Relaxed surfaces of Si8GeAs7 (P2/m)

Miller indices refer to the conventional cell with roughly a = 25.9 Å, b = 3.7 Å, c = 8.1 Å, beta = 93.7°. A slab's termination, or an adsorbate's site, needn't be the most stable one. Unless it was free, the lattice is the bulk crystal's, which may come from another functional.

A (101) slab (28 As, 4 Ge and 32 Si atoms), relaxed in r2SCAN:
64
Lattice="3.7069 0 0 0 27.7494 0 0 0 26.6597" pbc="T T F"
Ge 0 0.864 7.145
As 1.853 17.538 7.159
As 1.853 25.092 7.228
As 0 14.379 7.318
As 0 20.973 7.4
As 1.853 4.153 7.503
Si 1.853 27.392 7.808
As 1.853 11.094 8.174
Si 1.853 19.677 8.181
As 0 7.324 8.343
Si 0 16.553 8.307
Si 0 2.919 8.354
Si 1.853 13.443 8.484
Si 0 24.652 8.686
Si 1.853 5.967 9.015
Si 0 22.409 9.339
Si 0 10.841 9.685
Si 1.853 27.237 10.167
Si 0 8.6 10.362
Si 1.853 19.81 10.489
Si 0 2.633 10.694
Si 0 16.699 10.66
Si 1.853 13.588 10.796
As 1.853 22.148 10.847
As 0 25.853 10.778
Si 1.853 5.845 11.369
As 1.853 1.406 11.519
As 0 12.308 11.601
As 0 18.873 11.64
As 1.853 8.194 11.833
As 1.853 15.725 11.816
Ge 0 4.589 12.127
Ge 0 3.837 14.532
As 1.853 0.232 14.827
As 1.853 20.45 14.844
As 0 17.303 15.02
As 1.853 7.019 15.14
As 0 23.868 15.058
Si 1.853 2.58 15.291
As 1.853 14.027 15.813
As 0 10.322 15.882
Si 1.853 22.587 15.864
Si 0 5.793 15.966
Si 0 19.476 15.999
Si 1.853 16.366 16.171
Si 0 27.575 16.298
Si 1.853 8.938 16.493
Si 0 25.334 16.975
Si 0 13.766 17.321
Si 1.853 2.459 17.645
Si 0 11.523 17.973
Si 1.853 22.732 18.176
As 0 1.102 18.316
Si 0 5.507 18.306
Si 0 19.622 18.353
Si 1.853 16.498 18.478
As 1.853 25.081 18.486
Si 1.853 8.783 18.852
As 1.853 4.273 19.156
As 0 15.203 19.26
As 0 21.796 19.342
As 1.853 11.083 19.432
Ge 0 7.562 19.515
As 1.853 18.637 19.5
